Relaxed surfaces of PdCuO2 (Pmmm)

Miller indices refer to the conventional cell with roughly a = 3.0 Å, b = 2.9 Å, c = 5.3 Å. A slab's termination, or an adsorbate's site, needn't be the most stable one. Unless it was free, the lattice is the bulk crystal's, which may come from another functional.

A (011) slab (4 Cu, 8 O and 4 Pd atoms), relaxed in r2SCAN:
16
Lattice="3.0216 0 0 0 6.0126 0 0 0 23.3222" pbc="T T F"
O 1.511 2.679 7.238
Pd 0 1.489 7.815
Cu 1.511 4.38 7.869
O 1.511 0.208 8.397
O 1.511 4.078 9.826
Cu 1.511 5.907 10.348
Pd 0 2.876 10.416
O 1.511 1.678 11.044
O 1.511 5.544 12.279
Pd 0 4.345 12.907
Cu 1.511 1.315 12.974
O 1.511 3.144 13.496
O 1.511 1 14.925
Cu 1.511 2.842 15.453
Pd 0 5.732 15.506
O 1.511 4.543 16.084

A (011) slab with H added as an adsorbate (8 Cu, 1 H, 16 O and 8 Pd atoms, net moment 1.4 μB), relaxed in r2SCAN with the first 16 atoms held:
33
Lattice="-6.0432 0 0 -3.0216 -6.0126 0 0 0 23.3222" pbc="T T F"
O -7.554 -3.333 5.988
O -4.532 -3.333 5.988
Pd -6.043 -4.523 6.565
Pd -3.022 -4.523 6.565
Cu -4.532 -1.633 6.619
Cu -1.511 -1.633 6.619
O -7.554 -5.804 7.147
O -4.532 -5.804 7.147
O -4.532 -1.935 8.576
O -1.511 -1.935 8.576
Cu -4.532 -0.106 9.098
Cu -1.511 -0.106 9.098
Pd -6.043 -3.136 9.166
Pd -3.022 -3.136 9.166
O -7.554 -4.335 9.794
O -4.532 -4.335 9.794
O -4.532 -0.473 11.024
O -1.511 -0.477 11.026
Pd -6.044 -1.692 11.643
Pd -3.021 -1.692 11.643
Cu -7.554 -4.689 11.712
Cu -4.532 -4.71 11.73
O -4.532 -2.884 12.251
O -1.511 -2.866 12.273
O -7.554 -5.1 13.646
O -4.532 -5.065 13.697
Cu -4.532 -3.217 14.24
Cu -7.554 -3.359 14.315
Pd -6.025 -0.306 14.284
Pd -3.04 -0.306 14.284
O -4.532 -1.498 14.9
O -1.511 -1.585 15.004
H -1.511 -1.54 15.966
